Relaxed structures from a DFT study of gaseous GaCl3(PMe3); name: trichloro(trimethylphosphine)gallium

They can include metastable forms and fragments. An ion may have rearranged or come apart. Learned potentials proposed many of the starting structures.

The neutral form of GaCl3(PMe3) (3 C, 3 Cl, 1 Ga, 9 H and 1 P atoms, singlet), relaxed in ωB97X-D3(BJ):
17
pbc="F F F"
Ga -1.132 1.626 -1.068
Cl 0.302 2.326 -2.536
Cl -2.841 0.567 -1.879
Cl -1.581 3.031 0.521
C -0.947 -0.848 1.341
P 0.054 -0.078 0.052
C 0.565 -1.386 -1.082
C 1.547 0.559 0.842
H -0.391 -1.643 1.859
H -1.251 -0.074 2.061
H -1.854 -1.266 0.88
H -0.331 -1.808 -1.559
H 1.198 -0.945 -1.866
H 1.118 -2.179 -0.558
H 2.188 1.013 0.072
H 1.259 1.343 1.558
H 2.097 -0.239 1.363

The cation of GaCl3(PMe3) (3 C, 3 Cl, 1 Ga, 9 H and 1 P atoms, charge +1, doublet), relaxed in ωB97X-D3(BJ):
17
pbc="F F F"
Ga -1.282 1.843 -1.195
Cl 0.429 2.134 -2.403
Cl -2.716 0.389 -1.74
Cl -1.445 2.846 0.659
C -0.999 -0.827 1.342
P 0.13 -0.186 0.118
C 0.548 -1.376 -1.143
C 1.556 0.613 0.832
H -0.487 -1.629 1.902
H -1.291 -0.021 2.029
H -1.89 -1.232 0.842
H -0.372 -1.759 -1.606
H 1.179 -0.897 -1.905
H 1.101 -2.206 -0.669
H 2.165 1.06 0.033
H 1.227 1.394 1.531
H 2.148 -0.146 1.372

The anion of GaCl3(PMe3) (3 C, 3 Cl, 1 Ga, 9 H and 1 P atoms, charge -1, doublet), relaxed in ωB97X-D3(BJ):
17
pbc="F F F"
Ga -2.429 -0.636 -0.006
Cl -1.603 -2.801 -0.674
Cl -2.62 1.104 -1.661
Cl -2.337 -0.02 2.321
C 0.258 1.707 0.477
P -0.06 -0.016 0
C 0.761 -0.196 -1.609
C 0.964 -0.992 1.137
H 1.334 1.944 0.463
H -0.153 1.862 1.484
H -0.283 2.358 -0.224
H 1.823 0.095 -1.563
H 0.667 -1.245 -1.923
H 0.226 0.434 -2.335
H 0.873 -2.05 0.853
H 2.02 -0.679 1.108
H 0.559 -0.868 2.152

The neutral form of GaCl2(PMe3) (3 C, 2 Cl, 1 Ga, 9 H and 1 P atoms, doublet), relaxed in ωB97X-D3(BJ):
16
pbc="F F F"
Ga -1.962 -1.563 -0.331
Cl -3.004 -0.134 -1.667
Cl -2.616 -1.368 1.778
C 0.9 0.102 -1.622
P 0.015 -0.209 -0.075
C 1.226 -0.873 1.094
C -0.455 1.415 0.565
H 1.736 0.801 -1.471
H 0.189 0.525 -2.347
H 1.283 -0.847 -2.024
H 2.063 -0.174 1.243
H 1.612 -1.832 0.72
H 0.719 -1.052 2.054
H -1.166 1.872 -0.138
H -0.965 1.274 1.528
H 0.424 2.065 0.691

The cation of GaCl2(PMe3) (3 C, 2 Cl, 1 Ga, 9 H and 1 P atoms, charge +1, singlet), relaxed in ωB97X-D3(BJ):
16
pbc="F F F"
Ga -2.018 -1.128 -0.162
Cl -3.053 -0.856 -1.958
Cl -2.577 -2.239 1.517
C 0.798 0.112 -1.622
P 0.027 -0.003 -0.002
C 1.124 -0.861 1.135
C -0.263 1.663 0.618
H 1.733 0.688 -1.547
H 0.113 0.614 -2.321
H 1.022 -0.895 -2.005
H 2.063 -0.298 1.239
H 1.344 -1.869 0.755
H 0.638 -0.95 2.118
H -0.927 2.209 -0.067
H -0.724 1.618 1.615
H 0.698 2.195 0.689

The anion of GaCl2(PMe3) (3 C, 2 Cl, 1 Ga, 9 H and 1 P atoms, charge -1, singlet), relaxed in ωB97X-D3(BJ):
16
pbc="F F F"
Ga -2.194 -1.923 -0.422
Cl -2.92 0.11 -1.647
Cl -2.475 -1.169 1.925
C 0.916 0.109 -1.594
P -0.061 -0.301 -0.101
C 1.234 -0.84 1.076
C -0.48 1.351 0.536
H 1.723 0.831 -1.388
H 0.223 0.53 -2.338
H 1.351 -0.812 -2.013
H 2.031 -0.089 1.203
H 1.677 -1.786 0.729
H 0.744 -1.026 2.045
H -1.191 1.812 -0.165
H -0.993 1.22 1.5
H 0.415 1.984 0.655
